Relaxed point defects in SrAsBO5 (P31)

Each is one defect in a periodic cell, named by the atoms that it adds and removes. Nearby atoms may have rearranged, and its site needn't be the most stable one. Unless it was free, the lattice is the bulk crystal's, which may come from another functional.

One O vacancy (As9B9O44Sr9), relaxed in r2SCAN:
71
Lattice="7.0924 0 -6.8828 -3.5462 6.1422 -6.8828 0 0 20.6483" pbc="T T T"
O 3.289 5.895 -10.673
B 2.827 6.078 -9.328
O 1.778 5.028 -8.997
As 2.114 3.636 -8.026
O 3.391 4.161 -6.977
Sr 5.65 2.482 -6.89
O -1.653 5.221 -6.688
O 4.406 2.624 -4.564
Sr 2.11 3.657 -4.603
O 0.27 5.338 -4.642
O 3.299 5.9 -3.788
As 5.602 2.507 -3.427
O -1.184 3.683 -2.361
B 2.851 6.073 -2.434
Sr 2.867 0.03 -2.267
O 5.47 1.169 -2.335
O 2.583 2.508 -2.258
Sr -0.646 6.066 -2.305
O 1.791 5.013 -2.125
O -3.173 6.098 -1.506
As 2.135 3.636 -1.138
B -3.121 5.572 -0.165
O 0.903 3.322 -0.083
O 3.383 4.17 -0.063
O 3.622 1.078 0.094
O -1.68 5.21 0.174
O -0.097 0.401 0.811
As 2.89 0.076 1.189
B 0.284 0.696 2.157
Sr 2.072 3.776 2.212
O 0.252 5.411 2.199
O 1.802 0.862 2.296
O -0.09 2.147 2.5
O 4.243 2.632 2.575
O 3.388 5.87 3.081
As 5.598 2.502 3.512
B 2.858 5.978 4.425
O -1.242 3.759 4.497
O 5.488 1.154 4.587
Sr -0.592 6.14 4.604
O 1.881 4.889 4.663
O -3.16 6.072 5.383
As 2.201 3.435 5.714
B -3.102 5.588 6.729
O 0.893 3.403 6.788
O 3.578 1.058 6.874
Sr -1.421 2.552 6.876
O 3.358 4.213 6.872
O -1.677 5.198 7.08
O -0.163 0.333 7.668
As 2.85 0.109 8.026
B 0.233 0.685 9.003
O 1.747 0.916 9.083
Sr 2.08 3.684 9.125
O 4.381 2.631 9.239
O 0.225 5.33 9.154
O -0.221 2.126 9.287
As 5.594 2.446 10.348
O 5.44 1.082 11.39
O -1.135 3.732 11.433
O 2.546 2.496 11.507
O -3.19 6.084 12.286
B -3.142 5.565 13.63
O 0.914 3.305 13.707
O 3.667 0.977 13.798
Sr -1.458 2.562 13.818
O -0.135 0.357 14.556
As 2.902 0.051 14.933
B 0.297 0.69 15.893
O 1.807 0.922 15.95
O -0.132 2.113 16.222
